Relaxed structures: F-43m SiC(111)B on P63/mmc Sc2O2S(0001)

4 cells of SiC(111)B on 3 of Sc2O2S(0001), with [1-10] along [1-100]; the film is strained by −0.7% and −0.7% in the plane and +0.2% along its normal. The learned potential PET-MAD placed the film on the substrate, for up to three pairs of terminations. DFT then relaxed up to 6 Å on each side of the interface, with the rest of the substrate held and the rest of the film rigid, and the same atoms of each slab alone.

The strained slab of F-43m SiC(111)B alone (36 C and 36 Si atoms), relaxed in r2SCAN+rVV10:
72
Lattice="0 6.1096 0 -5.2911 -3.0548 0 0 0 34.56" pbc="T T F"
Si -1.776 5.082 6.638
C -3.44 -1.027 7.51
C -0.944 0.414 7.51
C -0.944 3.641 7.51
C -3.539 2.028 7.584
Si -0.012 2.028 7.894
Si -2.712 0.596 8.217
Si -5.193 2.028 8.217
Si -2.712 3.46 8.218
C -0.012 2.028 9.917
C -2.653 0.492 10.081
C -2.653 3.563 10.081
C -0.022 5.082 10.081
Si -4.429 -2.541 10.66
Si -4.429 0.487 10.66
Si -1.76 2.028 10.66
Si -1.776 5.083 10.689
C -4.421 0.5 12.555
C -1.775 2.028 12.555
C -4.421 3.555 12.555
C -1.775 5.083 12.555
Si -3.539 -1.027 13.189
Si -0.893 0.5 13.189
Si -3.539 2.028 13.189
Si -0.893 3.555 13.189
C -3.539 -1.027 15.072
C -0.894 0.5 15.072
C -3.539 2.028 15.072
C -0.894 3.555 15.072
Si -2.657 0.5 15.707
Si -0.012 2.028 15.707
Si -2.657 3.555 15.707
Si -0.012 5.083 15.707
C -2.657 0.5 17.59
C -0.012 2.028 17.59
C -2.657 3.555 17.59
C -0.012 5.083 17.59
Si -4.421 0.5 18.224
Si -1.775 2.028 18.224
Si -4.421 3.555 18.224
Si -1.775 5.083 18.224
C -4.421 0.5 20.108
C -1.775 2.028 20.108
C -4.421 3.555 20.108
C -1.775 5.083 20.108
Si -3.539 -1.027 20.742
Si -0.893 0.5 20.742
Si -3.539 2.028 20.742
Si -0.893 3.555 20.742
C -3.539 -1.027 22.625
C -0.894 0.5 22.625
C -3.539 2.028 22.625
C -0.894 3.555 22.625
Si -2.657 0.5 23.259
Si -0.012 2.028 23.259
Si -2.657 3.555 23.259
Si -0.012 5.083 23.259
C -2.66 0.499 25.14
C -0.015 2.029 25.155
C -2.655 3.554 25.154
C -0.016 5.078 25.155
Si -4.422 3.553 25.711
Si -4.432 0.498 25.796
Si -1.773 2.034 25.797
Si -1.773 5.074 25.798
C -1.786 -1.018 27.68
C -4.404 0.495 27.674
C -1.787 2.009 27.678
C -4.425 3.55 27.718
Si -3.519 -0.994 27.972
Si -0.939 0.496 27.971
Si -3.52 1.985 27.971

The interface (36 C, 18 O, 9 S, 18 Sc and 36 Si atoms), relaxed in r2SCAN+rVV10:
117
Lattice="0 6.1096 0 -5.2911 -3.0548 0 0 0 53.76" pbc="T T F"
O -1.766 -1.017 6.54
O -3.53 2.037 6.54
O -0.003 2.038 6.54
Sc -3.532 -2.037 7.116
Sc -1.768 1.018 7.116
Sc -0.004 4.072 7.116
S -3.531 -0.001 8.899
S -0.004 -0.001 8.899
S -1.768 3.054 8.899
Sc -3.531 -2.038 10.688
Sc -1.767 1.017 10.688
Sc -0.003 4.071 10.688
O -1.768 -1.019 11.203
O -3.532 2.036 11.203
O -0.004 2.036 11.203
O -3.527 -2.037 12.834
O -1.764 1.018 12.834
O 0 4.073 12.834
Sc -1.764 -1.018 13.357
Sc -3.527 2.037 13.357
Sc 0 2.036 13.357
S -3.527 0 15.15
S 0 0 15.15
S -1.764 3.055 15.15
Sc -1.764 -1.018 16.943
Sc -3.527 2.037 16.943
Sc 0 2.036 16.943
O -3.527 -2.037 17.466
O -1.764 1.018 17.466
O 0 4.073 17.466
O -5.285 -1.017 19.095
O -1.758 -1.015 19.098
O -3.541 2.029 19.08
Sc -1.766 1.027 19.612
Sc -3.52 4.068 19.613
Sc -0.007 4.067 19.595
S -3.504 0.031 21.416
S -1.841 3.002 21.37
S -5.245 3.07 21.422
Sc -0.083 4.03 22.985
Sc -3.561 -1.88 23.304
Sc -1.643 0.911 23.304
O -1.724 4.976 23.522
O -0.077 2.145 23.579
O -3.574 1.985 24.107
C -1.058 0.438 25.634
C -3.649 1.903 25.597
C -3.619 -1.173 25.654
Si -2.77 0.341 26.253
Si -0.055 1.812 26.265
Si -2.781 3.473 26.328
Si -0.174 5.06 26.262
C -2.785 0.402 28.162
C -0.128 1.937 28.159
C -2.76 3.434 28.192
C -0.125 4.98 28.151
Si -4.535 0.399 28.792
Si -1.886 1.908 28.801
Si -4.536 3.455 28.79
Si -1.895 4.987 28.795
C -4.539 0.398 30.682
C -1.888 1.921 30.686
C -4.537 3.452 30.678
C -1.89 4.979 30.68
Si -3.654 -1.131 31.311
Si -1.009 0.396 31.311
Si -3.654 1.924 31.311
Si -1.009 3.451 31.311
C -3.654 -1.131 33.195
C -1.009 0.397 33.195
C -3.654 1.924 33.195
C -1.009 3.451 33.195
Si -2.772 0.396 33.829
Si -0.127 1.924 33.829
Si -2.772 3.451 33.829
Si -0.127 4.979 33.829
C -2.772 0.397 35.712
C -0.127 1.924 35.712
C -2.772 3.451 35.712
C -0.127 4.979 35.712
Si -4.536 0.396 36.346
Si -1.891 1.924 36.346
Si -4.536 3.451 36.346
Si -1.891 4.979 36.346
C -4.536 0.397 38.23
C -1.891 1.924 38.23
C -4.536 3.451 38.23
C -1.891 4.979 38.23
Si -3.654 -1.131 38.864
Si -1.009 0.396 38.864
Si -3.654 1.924 38.864
Si -1.009 3.451 38.864
C -3.654 -1.131 40.747
C -1.009 0.397 40.747
C -3.654 1.924 40.747
C -1.009 3.451 40.747
Si -2.772 0.396 41.381
Si -0.127 1.924 41.381
Si -2.772 3.451 41.381
Si -0.127 4.979 41.381
C -2.775 0.396 43.313
C -0.138 1.939 43.267
C -2.755 3.451 43.267
C -0.138 4.962 43.266
Si -4.538 3.45 43.767
Si -4.545 0.395 43.925
Si -1.889 1.929 43.926
Si -1.888 4.972 43.927
C -4.54 3.45 45.542
C -4.557 0.394 45.894
C -1.886 1.937 45.897
C -1.885 4.964 45.899
Si -3.689 -1.19 46.356
Si -0.946 0.396 46.358
Si -3.69 1.979 46.356
Si -1.011 3.45 46.621
C -4.538 3.452 47.254

The strained slab of F-43m SiC(111)B alone (36 C and 36 Si atoms), relaxed in r2SCAN+rVV10:
72
Lattice="0 6.1096 0 -5.2911 -3.0548 0 0 0 34.56" pbc="T T F"
C -3.631 -1.096 6.499
C -1.06 0.389 6.5
C -3.631 1.874 6.501
Si -0.007 1.706 7.043
Si -3.016 3.444 7.043
Si -0.008 5.18 7.042
Si -2.774 0.388 7.073
C -0.141 1.938 8.936
C -2.748 3.443 8.936
C -0.141 4.948 8.936
C -2.774 0.388 8.988
Si -4.537 3.443 9.547
Si -4.526 0.388 9.571
Si -1.898 1.905 9.571
Si -1.898 4.981 9.571
C -4.537 3.443 11.448
C -4.542 0.388 11.465
C -1.89 1.92 11.465
C -1.889 4.966 11.465
Si -3.655 -1.139 12.085
Si -1.01 0.388 12.085
Si -3.655 1.916 12.085
Si -1.01 3.443 12.085
C -3.655 -1.139 13.968
C -1.01 0.388 13.968
C -3.655 1.916 13.968
C -1.01 3.443 13.968
Si -2.774 0.388 14.603
Si -0.128 1.916 14.603
Si -2.774 3.443 14.603
Si -0.128 4.971 14.603
C -2.774 0.388 16.486
C -0.128 1.916 16.486
C -2.774 3.443 16.486
C -0.128 4.971 16.486
Si -4.537 0.388 17.12
Si -1.892 1.916 17.12
Si -4.537 3.443 17.12
Si -1.892 4.97 17.12
C -4.537 0.388 19.004
C -1.892 1.916 19.004
C -4.537 3.443 19.004
C -1.892 4.971 19.004
Si -3.655 -1.139 19.638
Si -1.01 0.388 19.638
Si -3.655 1.916 19.638
Si -1.01 3.443 19.638
C -3.655 -1.139 21.521
C -1.01 0.388 21.521
C -3.655 1.916 21.521
C -1.01 3.443 21.521
Si -2.774 0.388 22.155
Si -0.128 1.916 22.155
Si -2.774 3.443 22.155
Si -0.128 4.971 22.155
C -0.139 1.931 24.04
C -2.756 3.443 24.041
C -0.139 4.954 24.039
C -2.776 0.388 24.087
Si -4.539 3.442 24.541
Si -4.546 0.387 24.699
Si -1.89 1.921 24.7
Si -1.889 4.964 24.701
C -4.541 3.442 26.316
C -4.558 0.386 26.668
C -1.887 1.929 26.671
C -1.886 4.955 26.672
Si -3.69 -1.198 27.13
Si -0.947 0.388 27.132
Si -3.691 1.971 27.13
Si -1.012 3.442 27.395
C -4.539 3.444 28.028
